Relaxed point defects in TeInGaO6 (P321)

Each is one defect in a periodic cell, named by the atoms that it adds and removes. Nearby atoms may have rearranged, and its site needn't be the most stable one. Unless it was free, the lattice is the bulk crystal's, which may come from another functional.

Te in place of one O atom (Ga9In9O53Te10, charge +5, atomic moments summing to 0.8 μB), loosely relaxed in r2SCAN:
81
Lattice="8.6647 0 -4.7122 -4.3324 7.5039 -4.7122 4.3324 7.5039 4.7122" pbc="T T T"
Te 4.358 7.474 -9.393
Ga 5.576 5.281 -7.192
Ga 5.606 9.727 -7.072
Ga 1.778 7.491 -7.033
O 7.25 9.226 -6.059
O 0.209 6.598 -6.039
O 1.422 9.205 -6.004
O 5.565 11.478 -6.006
O 4.4 4.159 -5.926
O 7.094 4.396 -5.841
O 2.973 6.667 -5.766
O 4.348 8.986 -5.767
O 5.769 6.562 -5.637
In 7.184 2.555 -4.727
In 2.589 4.778 -4.674
In -1.114 7.537 -4.683
Te 4.322 7.451 -4.655
In 7.019 12.246 -4.71
In 7.565 7.652 -4.63
In 2.855 9.991 -4.591
Ga 5.838 5.021 -4.337
O 1.352 11.204 -3.688
O 7.372 0.781 -3.575
O 4.28 5.827 -3.649
O -2.922 8.205 -3.565
O 5.72 8.211 -3.56
O 8.581 13.383 -3.648
O 3.024 8.229 -3.511
O 0.311 8.488 -3.458
O 4.701 0.954 -3.376
O 2.909 3.12 -3.382
O 5.699 3.413 -3.434
O 8.689 3.399 -3.371
O 7.273 5.805 -3.365
O 8.966 8.478 -3.37
O 7.191 10.6 -3.382
O 4.378 10.915 -3.409
O 9.899 11.044 -3.367
O 5.7 13.36 -3.403
O -1.438 5.79 -3.324
O 1.322 5.852 -3.314
Ga 5.628 9.787 -2.371
Te -0.05 10.018 -2.4
Te 4.341 12.524 -2.368
Ga 1.336 2.28 -2.31
Te 4.383 2.506 -2.348
Te -0.048 5.021 -2.26
Te 8.659 4.995 -2.319
Ga 1.692 7.503 -2.29
Ga 10.384 7.525 -2.269
Te 8.669 10.038 -2.313
Ga 1.278 12.834 -2.143
O 1.419 9.302 -1.414
O 0.028 11.621 -1.373
O 2.814 11.976 -1.355
O 2.968 1.727 -1.325
O 7.218 9.23 -1.317
O 5.539 11.517 -1.295
O 1.184 3.985 -1.237
O 4.296 4.123 -1.205
O 7.237 4.167 -1.188
O 0.208 6.606 -1.216
O 8.781 6.551 -1.23
O 10 9.152 -1.242
O 0.016 1.53 -1.078
O 11.679 6.663 -1.094
O 4.216 9.241 -1.105
O 2.916 6.696 -1.013
O 1.447 14.287 -1.025
Te 5.737 5.156 -0.414
Te 4.239 7.714 0.019
In 2.705 10.39 0.027
In 2.531 4.815 0.071
In 7.623 7.735 0.1
O 4.376 5.826 1.061
O 5.766 8.319 1.1
O 7.167 5.839 1.217
O 2.956 8.425 1.15
O 2.835 3.09 1.253
O 1.368 5.893 1.422
O 4.31 10.918 1.408

Te in place of one Ga atom (Ga8In9O54Te10, charge +3), loosely relaxed in r2SCAN:
81
Lattice="8.6647 0 -4.7122 -4.3324 7.5039 -4.7122 4.3324 7.5039 4.7122" pbc="T T T"
Ga 5.606 5.264 -7.106
Ga 1.731 7.516 -7.061
Ga 5.569 9.716 -7.083
O 4.378 4.11 -6.082
O 7.265 9.181 -6.074
O 7.146 4.441 -5.959
O 0.263 6.573 -5.961
O 1.399 9.206 -6.017
O 5.576 11.469 -6.02
O 2.961 6.667 -5.763
O 5.757 6.745 -5.812
O 4.249 9.072 -5.76
In 2.804 4.671 -4.769
In -1.205 7.476 -4.777
Te 4.361 7.458 -4.755
In 2.757 10.342 -4.752
In 7.037 2.725 -4.689
In 7.027 12.266 -4.692
In 7.481 7.544 -4.635
O 7.317 0.824 -3.608
O 4.25 5.932 -3.615
O -2.94 8.223 -3.622
O 5.672 8.248 -3.619
O 2.927 8.314 -3.567
O 8.608 13.417 -3.634
O 8.966 8.43 -3.477
O 7.174 10.552 -3.454
O 2.829 3.093 -3.392
O 8.66 3.374 -3.378
O 5.561 3.538 -3.426
O -1.369 5.796 -3.357
O 7.265 5.809 -3.395
O 0.273 8.374 -3.404
O 4.329 10.877 -3.358
O 1.221 10.986 -3.418
O 5.706 13.336 -3.356
O 1.417 5.863 -3.349
Te 4.342 2.522 -2.365
Te 8.679 5.005 -2.354
Ga 5.639 5.276 -2.366
Te 1.698 7.504 -2.36
Ga 10.428 7.493 -2.361
Ga 5.642 9.758 -2.355
Te 8.685 9.995 -2.41
Te -0.071 10.07 -2.386
Ga 1.3 12.786 -2.362
Ga 1.327 2.224 -2.309
Te -0.055 4.927 -2.297
Te 4.324 12.506 -2.318
O 1.408 9.137 -1.353
O 7.276 9.199 -1.361
O 10.07 9.176 -1.363
O 2.941 1.736 -1.296
O 1.242 4.03 -1.268
O 4.349 4.154 -1.328
O 7.172 4.486 -1.294
O 0.282 6.63 -1.3
O 8.949 6.581 -1.31
O 5.562 11.484 -1.266
O 0.005 11.629 -1.331
O 2.815 11.934 -1.278
O 2.946 6.712 -1.156
O -0.045 1.591 -1.078
O 11.649 6.661 -1.095
O 5.719 6.776 -1.093
O 4.268 9.08 -1.1
O 1.368 14.258 -1.105
In 2.762 4.719 0.02
In 7.572 7.498 -0.01
Te 12.975 7.498 -0.002
Te 4.409 7.55 0.038
In 2.799 10.293 0.031
O 4.276 5.929 1.044
O 2.998 8.328 1.051
O 5.781 8.274 1.103
O 2.805 3.016 1.241
O 1.406 5.818 1.299
O 7.252 5.796 1.342
O 8.927 8.441 1.309
O 4.401 10.887 1.339
O 1.265 11.017 1.257

Te in place of one Ga atom (Ga8In9O54Te10, charge +1), loosely relaxed in r2SCAN:
81
Lattice="8.6647 0 -4.7122 -4.3324 7.5039 -4.7122 4.3324 7.5039 4.7122" pbc="T T T"
Ga 5.601 5.251 -7.1
Ga 1.742 7.52 -7.067
Ga 5.606 9.75 -7.112
O 4.348 4.112 -6.071
O 1.412 9.217 -6.063
O 7.242 9.21 -6.066
O 7.128 4.408 -5.974
O 0.266 6.589 -5.977
O 5.561 11.502 -6.022
O 4.301 9.1 -5.886
O 2.978 6.675 -5.802
O 5.744 6.728 -5.815
Te 4.36 7.536 -4.798
In 2.768 10.359 -4.776
In 7.041 2.729 -4.693
In 2.779 4.714 -4.747
In -1.174 7.481 -4.727
In 7.511 7.53 -4.702
In 7.03 12.261 -4.701
Te 8.657 15.001 -4.709
O 3.04 8.488 -3.787
O 5.722 8.267 -3.664
O 7.316 0.83 -3.622
O 4.214 6.014 -3.599
O -2.937 8.239 -3.63
O 8.601 13.42 -3.629
O 5.548 3.559 -3.45
O 2.833 3.085 -3.41
O 8.663 3.405 -3.398
O 1.304 5.703 -3.446
O -1.417 5.767 -3.367
O 7.249 5.829 -3.393
O 0.229 8.441 -3.418
O 8.94 8.42 -3.449
O 7.159 10.565 -3.441
O 4.354 10.899 -3.367
O 1.245 10.999 -3.403
O 5.723 13.335 -3.353
Te 4.34 2.523 -2.381
Te 8.664 5.025 -2.361
Ga 5.608 5.31 -2.376
Te 1.813 7.481 -2.381
Ga 10.424 7.504 -2.351
Ga 5.615 9.725 -2.355
Te 8.659 9.995 -2.402
Te -0.045 10.061 -2.368
Ga 1.321 2.228 -2.308
Te -0.057 4.911 -2.319
Te 4.344 12.503 -2.307
Ga 1.329 12.762 -2.319
O 7.256 9.196 -1.353
O 2.949 1.717 -1.316
O 1.242 3.994 -1.273
O 4.363 4.135 -1.333
O 7.16 4.492 -1.311
O 0.232 6.545 -1.3
O 8.941 6.589 -1.296
O 1.321 9.238 -1.272
O 10.047 9.182 -1.347
O 5.565 11.464 -1.263
O -0.021 11.653 -1.334
O 2.844 11.927 -1.258
O -0.044 1.579 -1.073
O 11.641 6.675 -1.076
O 5.751 6.76 -1.057
O 4.243 9.013 -1.104
O 1.394 14.256 -1.077
O 3.059 6.561 -0.934
In 2.769 4.707 0.044
In 7.557 7.497 -0.001
In 2.764 10.25 0.025
Te 4.395 7.484 0.083
O 3.004 8.322 1.099
O 5.779 8.272 1.111
O 4.335 5.909 1.163
O 2.813 3.041 1.258
O 1.398 5.833 1.317
O 8.934 8.443 1.285
O 1.237 11.011 1.268
O 7.275 5.793 1.357
O 4.332 10.813 1.372

Te in place of one Ga atom (Ga8In9O54Te10, charge +2, atomic moments summing to 0.9 μB), loosely relaxed in r2SCAN:
81
Lattice="8.6647 0 -4.7122 -4.3324 7.5039 -4.7122 4.3324 7.5039 4.7122" pbc="T T T"
Ga 5.604 5.257 -7.105
Ga 1.738 7.517 -7.064
Ga 5.589 9.733 -7.096
O 4.363 4.111 -6.077
O 7.252 9.196 -6.069
O 7.138 4.424 -5.965
O 0.264 6.581 -5.969
O 1.407 9.211 -6.042
O 5.57 11.485 -6.021
O 2.972 6.669 -5.784
O 5.751 6.731 -5.811
O 4.275 9.087 -5.822
In 2.791 4.692 -4.758
In -1.189 7.479 -4.75
Te 4.361 7.497 -4.775
In 2.761 10.347 -4.762
In 7.038 2.727 -4.69
In 7.496 7.536 -4.669
In 7.028 12.264 -4.696
O 2.985 8.407 -3.691
O 7.317 0.827 -3.615
O 4.229 5.976 -3.6
O -2.938 8.231 -3.624
O 5.699 8.257 -3.644
O 8.605 13.419 -3.632
O 8.953 8.424 -3.462
O 2.831 3.089 -3.4
O 8.662 3.388 -3.388
O 5.552 3.55 -3.439
O -1.394 5.782 -3.361
O 1.36 5.781 -3.397
O 7.258 5.819 -3.392
O 0.251 8.409 -3.41
O 7.166 10.56 -3.447
O 4.34 10.888 -3.362
O 1.232 10.994 -3.41
O 5.715 13.334 -3.354
Te 4.342 2.522 -2.373
Te 8.672 5.014 -2.357
Ga 5.625 5.291 -2.369
Te 1.758 7.494 -2.368
Ga 10.427 7.5 -2.356
Ga 5.627 9.74 -2.357
Te 8.672 9.996 -2.407
Te -0.059 10.067 -2.375
Ga 1.324 2.226 -2.308
Te -0.056 4.92 -2.306
Te 4.333 12.504 -2.313
Ga 1.312 12.777 -2.344
O 7.264 9.199 -1.358
O 10.058 9.18 -1.355
O 2.946 1.725 -1.307
O 1.243 4.011 -1.272
O 4.358 4.143 -1.328
O 7.168 4.486 -1.302
O 0.258 6.586 -1.298
O 8.946 6.584 -1.304
O 1.359 9.194 -1.31
O 5.561 11.472 -1.263
O -0.01 11.644 -1.333
O 2.827 11.933 -1.269
O -0.044 1.586 -1.074
O 11.646 6.669 -1.086
O 5.739 6.766 -1.073
O 4.25 9.043 -1.107
O 1.382 14.259 -1.093
O 3.01 6.627 -1.033
In 2.765 4.713 0.031
In 7.565 7.498 -0.007
Te 12.984 7.498 0.001
In 2.781 10.274 0.026
Te 4.401 7.516 0.058
O 4.303 5.917 1.102
O 3.003 8.327 1.076
O 5.779 8.276 1.104
O 2.809 3.028 1.249
O 1.402 5.826 1.308
O 7.263 5.795 1.348
O 8.931 8.442 1.296
O 1.251 11.014 1.262
O 4.367 10.851 1.355

Te in place of one In atom (Ga9In8O54Te10, charge +3), loosely relaxed in r2SCAN:
81
Lattice="8.6647 0 -4.7122 -4.3324 7.5039 -4.7122 4.3324 7.5039 4.7122" pbc="T T T"
Ga 5.572 5.275 -7.056
Ga 1.835 7.552 -7.055
Ga 5.615 9.803 -7.005
O 7.16 4.515 -6.1
O 7.253 9.19 -6.08
O 4.358 4.114 -6.042
O 1.432 9.175 -6.029
O 5.56 11.517 -5.964
O 0.059 6.648 -5.821
O 2.966 6.654 -5.785
O 5.717 6.765 -5.828
O 4.28 9.067 -5.822
In 7.081 2.836 -4.751
In 2.789 4.691 -4.69
Te -1.25 7.507 -4.714
Te 4.328 7.492 -4.713
In 7.519 7.487 -4.714
In 2.792 10.278 -4.717
In 7.051 12.252 -4.682
O -2.821 8.233 -3.703
O 7.374 0.889 -3.62
O 4.288 5.912 -3.622
O 0.056 8.345 -3.597
O 2.963 8.332 -3.644
O 5.723 8.25 -3.642
O 8.616 13.462 -3.643
O -1.391 5.954 -3.494
O 8.936 8.45 -3.465
O 1.199 10.963 -3.489
O 8.68 3.387 -3.363
O 5.574 3.517 -3.437
O 1.441 5.815 -3.39
O 7.254 5.791 -3.387
O 7.152 10.59 -3.411
O 4.366 10.887 -3.351
O 2.834 2.997 -3.335
O 5.7 13.377 -3.227
Ga 1.244 2.243 -2.403
Te 4.396 2.486 -2.367
Te 0.051 5.018 -2.355
Ga 10.403 7.514 -2.384
Te -0.049 10.022 -2.409
Te 8.67 10.012 -2.396
Ga 1.3 12.7 -2.423
Te 8.659 5.022 -2.325
Ga 5.626 5.278 -2.344
Ga 1.851 7.442 -2.348
Ga 5.632 9.714 -2.345
Te 4.304 12.464 -2.287
O 1.353 9.122 -1.482
O 10.089 9.207 -1.361
O 0.009 11.619 -1.358
O 1.229 3.964 -1.29
O 4.34 4.081 -1.322
O 7.163 4.455 -1.275
O 0.27 6.607 -1.343
O 8.949 6.6 -1.275
O 7.272 9.228 -1.324
O 2.784 11.902 -1.283
O 2.951 1.548 -1.226
O 5.543 11.515 -1.216
O -0.023 1.583 -1.083
O 3.021 6.642 -1.067
O 11.679 6.656 -1.109
O 5.749 6.754 -1.067
O 4.282 9.078 -1.078
O 1.515 14.277 -1.021
In 2.727 4.757 0.007
Te 4.357 7.498 0.011
In 7.54 7.511 0.001
Te 12.948 7.517 -0.017
In 2.688 10.207 -0.017
O 4.298 5.92 1.109
O 5.742 8.24 1.117
O 2.997 8.335 1.082
O 2.788 3.069 1.273
O 1.383 5.832 1.331
O 8.945 8.391 1.339
O 4.32 10.926 1.306
O 1.225 11.058 1.256
O 7.273 5.798 1.374

Te in place of one In atom (Ga9In8O54Te10, charge +1), relaxed in r2SCAN:
81
Lattice="8.6647 0 -4.7122 -4.3324 7.5039 -4.7122 4.3324 7.5039 4.7122" pbc="T T T"
Ga 1.763 7.509 -7.078
Ga 5.595 5.26 -7.049
Ga 5.624 9.766 -7.044
O 4.337 4.112 -6.05
O 7.261 9.205 -6.057
O 7.163 4.456 -5.998
O 0.253 6.573 -5.994
O 1.379 9.177 -6.049
O 5.572 11.496 -5.987
O 2.975 6.67 -5.801
O 5.718 6.757 -5.808
O 4.28 9.08 -5.807
In 7.077 2.775 -4.724
In 2.739 4.744 -4.711
Te -1.162 7.509 -4.713
Te 4.326 7.501 -4.714
In 7.509 7.5 -4.705
In 2.742 10.257 -4.725
In 7.069 12.242 -4.705
O 7.32 0.851 -3.624
O 4.279 5.919 -3.63
O 5.72 8.246 -3.631
O -2.934 8.258 -3.646
O 2.971 8.331 -3.634
O 8.614 13.437 -3.634
O 2.828 3.06 -3.427
O 8.679 3.384 -3.367
O 5.579 3.524 -3.444
O -1.417 5.814 -3.364
O 1.385 5.832 -3.373
O 7.256 5.799 -3.372
O 0.246 8.428 -3.433
O 8.929 8.426 -3.443
O 7.163 10.564 -3.433
O 4.349 10.865 -3.377
O 1.24 11.013 -3.437
O 5.729 13.328 -3.364
Ga 1.272 2.246 -2.384
Te 4.349 2.512 -2.406
Ga 5.623 5.277 -2.357
Ga 10.405 7.503 -2.375
Ga 5.631 9.718 -2.352
Te 0.002 10.027 -2.366
Te 8.666 10.001 -2.39
Ga 1.305 12.758 -2.385
Te 0.015 5.004 -2.308
Te 8.661 5.005 -2.325
Ga 1.784 7.495 -2.333
Te 4.338 12.472 -2.346
O 1.398 9.182 -1.352
O 10.067 9.188 -1.35
O 2.922 1.695 -1.345
O 1.247 3.981 -1.276
O 4.345 4.112 -1.346
O 7.162 4.438 -1.279
O 0.26 6.597 -1.287
O 8.931 6.585 -1.282
O 7.264 9.202 -1.342
O 5.572 11.482 -1.279
O 0.021 11.639 -1.337
O 2.836 11.946 -1.28
O -0.041 1.583 -1.086
O 2.995 6.66 -1.074
O 11.647 6.664 -1.098
O 5.73 6.753 -1.08
O 4.287 9.083 -1.079
O 1.399 14.26 -1.076
In 2.748 4.745 0.011
Te 4.339 7.503 0.005
In 7.522 7.502 -0.009
Te 12.954 7.507 -0.008
In 2.736 10.257 0.001
O 4.291 5.921 1.092
O 5.732 8.249 1.094
O 2.992 8.338 1.087
O 2.838 3.058 1.281
O 1.39 5.817 1.337
O 7.27 5.8 1.345
O 8.923 8.418 1.286
O 4.337 10.906 1.341
O 1.237 11.031 1.28

Te in place of one In atom (Ga9In8O54Te10, charge +2, atomic moments summing to 0.9 μB), loosely relaxed in r2SCAN:
81
Lattice="8.6647 0 -4.7122 -4.3324 7.5039 -4.7122 4.3324 7.5039 4.7122" pbc="T T T"
Ga 5.586 5.269 -7.055
Ga 1.79 7.531 -7.06
Ga 5.617 9.783 -7.028
O 7.255 9.199 -6.07
O 4.347 4.114 -6.049
O 7.161 4.484 -6.049
O 1.401 9.178 -6.037
O 5.567 11.505 -5.978
O 0.169 6.611 -5.91
O 2.968 6.663 -5.793
O 5.716 6.762 -5.818
O 4.279 9.074 -5.813
In 7.079 2.803 -4.74
In 2.765 4.717 -4.702
Te -1.202 7.507 -4.712
Te 4.326 7.497 -4.713
In 7.513 7.495 -4.71
In 2.767 10.269 -4.722
In 7.056 12.248 -4.691
O -2.884 8.247 -3.665
O 7.345 0.869 -3.62
O 4.283 5.915 -3.628
O 5.72 8.249 -3.636
O 2.964 8.332 -3.64
O 8.615 13.448 -3.639
O 0.164 8.383 -3.508
O 8.933 8.437 -3.454
O 1.223 10.989 -3.459
O 2.832 3.03 -3.384
O 8.679 3.386 -3.368
O 5.58 3.521 -3.44
O 1.411 5.821 -3.383
O 7.255 5.796 -3.379
O -1.399 5.878 -3.424
O 7.158 10.576 -3.424
O 4.355 10.876 -3.363
O 5.713 13.354 -3.293
Ga 1.264 2.24 -2.389
Te 4.371 2.503 -2.388
Ga 5.625 5.28 -2.351
Ga 10.404 7.508 -2.38
Te -0.024 10.025 -2.388
Te 8.669 10.007 -2.394
Ga 1.299 12.732 -2.401
Te 0.036 5.005 -2.331
Te 8.661 5.014 -2.326
Ga 1.806 7.469 -2.346
Ga 5.633 9.717 -2.347
Te 4.32 12.467 -2.315
O 1.374 9.152 -1.415
O 10.076 9.197 -1.355
O 2.939 1.63 -1.294
O 1.243 3.971 -1.282
O 4.343 4.1 -1.335
O 7.164 4.447 -1.278
O 0.266 6.597 -1.312
O 8.941 6.591 -1.277
O 7.269 9.215 -1.334
O 0.009 11.63 -1.348
O 2.81 11.927 -1.277
O 5.559 11.497 -1.25
O -0.032 1.584 -1.082
O 3.007 6.655 -1.073
O 11.662 6.66 -1.102
O 5.739 6.754 -1.075
O 4.285 9.081 -1.079
O 1.45 14.265 -1.054
In 2.739 4.754 0.008
Te 4.348 7.501 0.006
In 7.53 7.507 -0.004
Te 12.951 7.512 -0.011
In 2.714 10.23 -0.008
O 4.293 5.921 1.099
O 5.737 8.244 1.105
O 2.995 8.335 1.084
O 2.815 3.059 1.27
O 1.388 5.825 1.334
O 8.936 8.407 1.311
O 4.33 10.91 1.326
O 1.234 11.044 1.268
O 7.27 5.8 1.363

In in place of one O atom (Ga9In10O53Te9, charge +1), loosely relaxed in r2SCAN:
81
Lattice="8.6647 0 -4.7122 -4.3324 7.5039 -4.7122 4.3324 7.5039 4.7122" pbc="T T T"
Ga 5.512 9.666 -7.544
Ga 5.65 5.291 -7.081
Ga 1.751 7.529 -7.127
O 7.279 9.069 -6.076
O 1.37 9.16 -6.081
O 4.397 4.158 -5.998
O 7.181 4.489 -6.006
O 0.295 6.582 -6.007
O 4.315 9.118 -5.877
O 3.004 6.683 -5.842
O 5.749 6.772 -5.782
In 5.831 10.314 -4.947
In -1.096 7.467 -4.774
In 7.032 2.795 -4.734
In 2.76 4.76 -4.705
In 7.605 7.335 -4.657
Te 4.321 7.477 -4.731
In 2.558 10.25 -4.723
In 7.193 12.439 -4.723
O 7.369 0.826 -3.673
O -2.87 8.145 -3.735
O 2.986 8.361 -3.679
O 5.728 8.429 -3.712
O 8.66 13.49 -3.663
O 4.299 5.961 -3.604
O 2.813 3.068 -3.457
O 8.641 3.343 -3.523
O 0.258 8.464 -3.48
O 8.889 8.517 -3.461
O 5.544 3.532 -3.421
O -1.397 5.802 -3.412
O 1.402 5.844 -3.417
O 4.334 10.851 -3.368
O 1.153 11.036 -3.446
O 5.712 13.35 -3.376
O 7.243 5.77 -3.287
O 7.16 10.662 -3.233
Ga 1.293 2.257 -2.398
Te 4.304 2.509 -2.399
Te 0.011 5.004 -2.372
Ga 1.756 7.508 -2.379
Ga 10.363 7.533 -2.419
Te -0.014 9.989 -2.367
Ga 1.292 12.753 -2.397
Ga 5.608 5.247 -2.283
Te 8.69 10.033 -2.317
Te 4.334 12.518 -2.326
Te 8.685 5.019 -2.208
Ga 5.652 9.733 -2.078
O 2.913 1.691 -1.358
O 1.411 9.182 -1.375
O 10.11 9.22 -1.362
O 1.254 3.999 -1.335
O 4.269 4.108 -1.336
O 0.281 6.591 -1.345
O 8.904 6.773 -1.304
O 0.079 11.592 -1.316
O 2.838 11.927 -1.31
O 7.007 4.443 -1.185
O 11.671 6.713 -1.177
O 7.294 9.228 -1.236
O 5.547 11.513 -1.237
O 1.402 14.241 -1.163
O -0.016 1.623 -1.119
O 2.985 6.695 -1.111
O 5.697 6.827 -1.116
O 4.23 9.1 -1.063
In 2.668 4.805 -0.001
Te 4.306 7.506 0.011
In 7.503 7.49 0.031
In 2.686 10.281 0.013
O 4.278 5.912 1.062
O 5.707 8.262 1.076
O 2.971 8.364 1.082
O 1.346 5.948 1.241
O 7.263 5.79 1.337
O 8.931 8.444 1.262
O 4.328 10.894 1.311
O 1.21 11.066 1.294
O 2.767 3.129 1.364
Te 4.352 7.529 4.593

In in place of one O atom (Ga9In10O53Te9, charge +3), loosely relaxed in r2SCAN:
81
Lattice="8.6647 0 -4.7122 -4.3324 7.5039 -4.7122 4.3324 7.5039 4.7122" pbc="T T T"
Ga 5.557 9.622 -7.505
Ga 1.774 7.524 -7.158
Ga 5.68 5.296 -7.053
O 4.334 4.149 -6.075
O 1.368 9.143 -6.106
O 7.147 9.208 -6.05
O 7.175 4.475 -6.003
O 0.324 6.576 -6.042
O 4.297 9.118 -5.892
O 3.003 6.686 -5.849
O 5.748 6.788 -5.769
In 5.666 10.417 -4.95
In -1.062 7.461 -4.795
In 7.041 2.795 -4.741
In 2.729 4.774 -4.718
In 7.546 7.38 -4.67
Te 4.305 7.481 -4.725
In 2.481 10.209 -4.708
In 7.354 12.461 -4.564
O -2.826 8.185 -3.791
O 7.411 0.875 -3.666
O 2.962 8.358 -3.673
O 5.697 8.452 -3.715
O 4.301 5.956 -3.613
O 8.734 13.582 -3.592
O 2.832 3.082 -3.479
O 8.666 3.397 -3.375
O 5.575 3.54 -3.432
O -1.385 5.815 -3.397
O 1.397 5.867 -3.399
O 0.224 8.473 -3.433
O 8.881 8.454 -3.446
O 7.137 10.662 -3.407
O 4.298 10.844 -3.394
O 1.144 11.057 -3.405
O 5.74 13.296 -3.416
O 7.291 5.762 -3.271
Ga 1.308 2.271 -2.418
Te 4.319 2.5 -2.435
Te 0.018 5.017 -2.359
Ga 10.389 7.51 -2.382
Te -0.051 10.016 -2.355
Te 8.684 10.022 -2.375
Ga 1.289 12.776 -2.392
Ga 5.62 5.25 -2.312
Ga 1.736 7.525 -2.342
Te 4.325 12.515 -2.34
Te 8.701 4.984 -2.203
Ga 5.598 9.691 -2.099
O 2.931 1.69 -1.392
O 10.081 9.209 -1.377
O 1.252 4 -1.317
O 4.353 4.083 -1.329
O 0.269 6.594 -1.294
O 1.343 9.205 -1.329
O 7.275 9.226 -1.332
O 5.551 11.483 -1.293
O -0.029 11.633 -1.318
O 2.832 11.927 -1.317
O 7.149 4.402 -1.197
O 8.934 6.636 -1.249
O 1.407 14.252 -1.17
O -0.021 1.657 -1.127
O 2.966 6.679 -1.091
O 11.668 6.695 -1.11
O 5.703 6.798 -1.115
O 4.192 9.074 -1.07
In 2.726 4.765 -0.038
Te 4.3 7.49 0.016
In 7.493 7.502 0.017
In 2.705 10.28 0.026
O 4.271 5.908 1.071
O 2.958 8.337 1.092
O 5.709 8.273 1.051
O 8.958 8.438 1.215
O 1.18 11.074 1.244
O 2.765 3.13 1.336
O 7.268 5.789 1.319
O 4.344 10.911 1.306
O 1.406 5.792 1.399
Te 4.378 7.567 4.583

In in place of one O atom (Ga9In10O53Te9, charge +5), loosely relaxed in r2SCAN:
81
Lattice="8.6647 0 -4.7122 -4.3324 7.5039 -4.7122 4.3324 7.5039 4.7122" pbc="T T T"
Ga 5.553 9.63 -7.491
Ga 1.779 7.511 -7.206
Ga 5.693 5.287 -7.035
O 4.33 4.13 -6.062
O 0.341 6.566 -6.089
O 1.386 9.133 -6.122
O 7.181 4.474 -5.988
O 7.096 9.291 -6.034
O 2.99 6.678 -5.9
O 4.327 9.162 -5.908
O 5.73 6.804 -5.77
In 7.038 2.786 -4.751
In -1.042 7.443 -4.808
Te 4.258 7.467 -4.758
In 7.537 7.464 -4.762
In 2.672 4.758 -4.744
In 2.47 10.215 -4.732
In 5.69 10.204 -4.744
In 7.461 12.447 -4.485
O -2.8 8.233 -3.819
O 7.447 0.914 -3.651
O 4.196 5.943 -3.66
O 2.935 8.356 -3.707
O 5.661 8.372 -3.646
O 2.857 3.094 -3.474
O 5.734 13.24 -3.483
O 8.777 13.635 -3.547
O 5.632 3.568 -3.381
O -1.387 5.814 -3.386
O 1.377 5.88 -3.409
O 8.855 8.441 -3.438
O 0.191 8.477 -3.41
O 7.14 10.683 -3.384
O 4.272 10.816 -3.389
O 1.155 11.074 -3.413
O 8.713 3.485 -3.343
O 7.095 5.84 -3.347
Ga 1.321 2.265 -2.421
Te 4.34 2.489 -2.447
Te 0.02 5.01 -2.365
Te 8.55 5.162 -2.428
Ga 5.419 5.326 -2.374
Te -0.041 10.043 -2.369
Te 8.698 10.006 -2.362
Te 4.319 12.499 -2.366
Ga 1.291 12.792 -2.384
Ga 1.725 7.525 -2.333
Ga 10.445 7.522 -2.346
Ga 5.591 9.644 -1.977
O 2.956 1.685 -1.404
O 10.089 9.196 -1.371
O 1.256 3.993 -1.322
O 4.414 4.071 -1.304
O 0.275 6.58 -1.274
O 8.943 6.627 -1.307
O 1.312 9.209 -1.313
O 7.288 9.204 -1.315
O 5.529 11.456 -1.301
O -0.045 11.648 -1.322
O 2.832 11.924 -1.326
O 1.416 14.259 -1.166
O -0.03 1.66 -1.143
O 7.612 4.367 -1.057
O 2.977 6.651 -1.104
O 5.699 6.74 -1.098
O 11.667 6.681 -1.057
O 4.144 9.031 -1.065
In 2.748 4.734 -0.068
Te 4.283 7.464 0.039
In 7.503 7.476 0.034
In 2.699 10.287 0.034
O 5.71 8.272 1.026
O 4.238 5.899 1.103
O 2.945 8.33 1.096
O 8.992 8.443 1.178
O 1.154 11.076 1.237
O 7.256 5.786 1.313
O 4.353 10.906 1.299
O 2.753 3.162 1.362
O 1.408 5.795 1.38
Te 4.399 7.585 4.588

In in place of one O atom (Ga9In10O53Te9, charge -1), loosely relaxed in r2SCAN:
81
Lattice="8.6647 0 -4.7122 -4.3324 7.5039 -4.7122 4.3324 7.5039 4.7122" pbc="T T T"
Ga 5.368 9.786 -7.682
Ga 5.671 5.279 -7.09
Ga 1.75 7.489 -7.096
O 7.221 4.423 -6.065
O 1.365 9.131 -6.055
O 4.355 9.635 -6.134
O 0.247 6.563 -6
O 7.359 9.082 -5.995
O 4.49 4.117 -5.929
O 2.936 6.552 -5.886
O 5.853 6.66 -5.827
In 5.909 10.222 -4.886
In 6.999 2.791 -4.757
Te 4.29 7.449 -4.765
In -1.121 7.46 -4.756
In 7.078 12.457 -4.816
In 2.769 4.716 -4.717
In 7.577 7.339 -4.651
In 2.614 10.229 -4.721
O 8.661 3.536 -3.786
O 7.373 0.837 -3.662
O -2.899 8.181 -3.73
O 8.637 13.456 -3.699
O 4.274 5.908 -3.598
O 2.839 8.377 -3.609
O 5.947 8.518 -3.555
O 2.833 3.037 -3.452
O -1.373 5.766 -3.456
O 1.132 11.019 -3.472
O 5.565 3.502 -3.38
O 1.397 5.835 -3.436
O 0.167 8.464 -3.439
O 8.908 8.516 -3.441
O 4.326 10.861 -3.365
O 5.661 13.368 -3.379
O 7.222 5.79 -3.261
O 7.222 10.782 -3.145
Ga 1.299 2.241 -2.398
Te 4.312 2.49 -2.376
Te 0.029 4.989 -2.393
Ga 1.73 7.52 -2.37
Ga 10.347 7.528 -2.431
Ga 1.288 12.736 -2.404
Ga 5.579 5.254 -2.282
Te -0.022 10 -2.346
Te 8.709 10.038 -2.303
Te 4.327 12.497 -2.327
Te 8.649 4.988 -2.212
Ga 5.711 9.697 -2.06
O 1.315 3.996 -1.396
O 10.119 9.186 -1.352
O 2.911 1.68 -1.345
O 4.251 4.094 -1.323
O 0.291 6.563 -1.336
O 8.901 6.733 -1.299
O 1.393 9.193 -1.344
O 0.1 11.612 -1.323
O 2.825 11.905 -1.324
O 6.968 4.476 -1.165
O 11.661 6.75 -1.199
O 7.352 9.248 -1.16
O 5.527 11.484 -1.226
O 1.401 14.236 -1.16
O -0.007 1.603 -1.121
O 2.977 6.692 -1.092
O 5.687 6.829 -1.103
O 4.251 9.099 -1.042
In 2.644 4.807 0.012
Te 4.301 7.504 0.019
In 7.511 7.472 0.038
In 2.693 10.274 0.007
O 4.269 5.91 1.069
O 5.712 8.243 1.089
O 2.976 8.365 1.088
O 7.245 5.781 1.342
O 1.341 5.947 1.262
O 8.934 8.425 1.284
O 4.357 10.871 1.288
O 1.247 11.054 1.309
O 2.723 3.152 1.414
Te 4.341 7.504 4.603
